Relaxed structures: Ge/In0.1875Ga0.8125As on Ge(110)

Each layer is strained to the substrate's lattice, and an alloy is one quasirandom cell.

A superlattice of the two layers (As32Ga26Ge64In6), relaxed in r2SCAN:
128
Lattice="7.9903 0 0 0 11.3 0 0 0 32.3477" pbc="T T T"
Ge 1.998 4.276 0.927
Ge 5.992 4.276 0.927
Ge 1.996 9.925 0.924
Ge 5.994 9.925 0.924
Ge 0 0.036 1
Ge 3.995 0.035 0.978
Ge 0 5.683 0.995
Ge 3.995 5.685 1.003
Ge 3.995 1.506 2.945
Ge 0 1.509 2.955
Ge 1.998 2.921 2.96
Ge 5.992 2.921 2.96
Ge 0 7.161 2.951
Ge 3.995 7.161 2.955
Ge 1.998 8.575 2.961
Ge 5.992 8.575 2.961
Ge 0 0.09 4.947
Ge 3.995 0.089 4.948
Ge 0 5.739 4.947
Ge 3.995 5.74 4.947
Ge 1.998 4.325 4.964
Ge 5.992 4.325 4.964
Ge 1.997 9.977 4.965
Ge 5.993 9.977 4.965
Ge 0 1.504 6.941
Ge 0 7.155 6.945
Ge 3.995 7.156 6.94
Ge 3.995 1.5 6.952
Ge 1.998 2.915 6.966
Ge 5.992 2.915 6.966
Ge 1.998 8.569 6.966
Ge 5.992 8.569 6.966
Ge 0 0.095 8.936
Ge 0 5.742 8.94
Ge 3.995 5.744 8.932
Ge 3.995 0.094 8.959
Ge 1.998 4.331 8.966
Ge 5.992 4.331 8.966
Ge 1.996 9.979 8.97
Ge 5.994 9.979 8.97
Ge 0 1.514 10.922
Ge 0 7.142 10.941
Ge 3.995 7.156 10.921
Ge 3.995 1.517 10.955
Ge 1.996 2.927 10.977
Ge 5.994 2.927 10.977
Ge 1.994 8.561 10.972
Ge 5.996 8.561 10.972
Ge 0 0.103 12.903
Ge 3.995 0.102 12.946
Ge 0 5.748 12.95
Ge 3.995 5.753 12.91
Ge 2.008 4.339 12.991
Ge 5.983 4.339 12.991
Ge 1.998 10.004 12.959
Ge 5.992 10.004 12.959
Ge 0 1.477 14.896
Ge 2.019 2.825 14.935
Ge 5.971 2.825 14.935
Ge 3.995 7.138 14.898
Ge 0 7.166 14.929
Ge 2.013 8.541 14.925
Ge 5.978 8.541 14.925
Ge 3.995 1.388 15.018
In 0 5.639 17.005
In 3.995 5.638 16.996
In 0 11.292 17.001
Ga 3.995 11.261 17.023
As 1.996 4.008 17.073
As 5.994 4.008 17.073
As 2.08 9.748 17.071
As 5.91 9.748 17.071
As 3.995 1.275 19.119
Ga 2.015 2.701 19.143
Ga 5.975 2.701 19.143
Ga 2.012 8.402 19.14
Ga 5.979 8.402 19.14
As 0 1.355 19.21
As 0 7.03 19.197
As 3.995 7.006 19.204
As 2.011 4.16 21.127
As 5.979 4.16 21.127
Ga 0 5.567 21.146
Ga 3.995 5.567 21.147
As 1.999 9.833 21.127
As 5.992 9.833 21.127
Ga 0 11.216 21.148
Ga 3.995 11.217 21.145
As 0 1.363 23.085
Ga 2.015 2.716 23.118
Ga 5.975 2.716 23.118
As 0 7.038 23.095
As 3.995 7.015 23.088
Ga 2.011 8.415 23.12
Ga 5.979 8.415 23.12
As 3.995 1.285 23.166
As 1.996 3.964 25.208
As 5.994 3.964 25.208
In 0 5.579 25.239
In 3.995 5.576 25.249
As 2.083 9.705 25.206
As 5.907 9.705 25.206
In 0 11.228 25.245
Ga 3.995 11.2 25.213
As 3.995 1.277 27.267
Ga 2.018 2.711 27.29
Ga 5.973 2.711 27.29
Ga 2.014 8.431 27.299
Ga 5.977 8.431 27.299
As 0 1.366 27.407
As 3.995 7.029 27.404
As 0 7.06 27.373
As 2.005 4.161 29.265
As 5.985 4.161 29.265
Ga 0 5.566 29.306
Ga 3.995 5.568 29.345
As 1.998 9.827 29.298
As 5.992 9.827 29.298
Ga 3.995 11.22 29.302
Ga 0 11.22 29.354
As 0 1.39 31.31
As 3.995 1.391 31.274
Ga 1.998 2.82 31.32
Ga 5.993 2.82 31.32
As 0 7.018 31.29
As 3.995 7.03 31.309
Ga 1.995 8.455 31.327
Ga 5.995 8.455 31.327
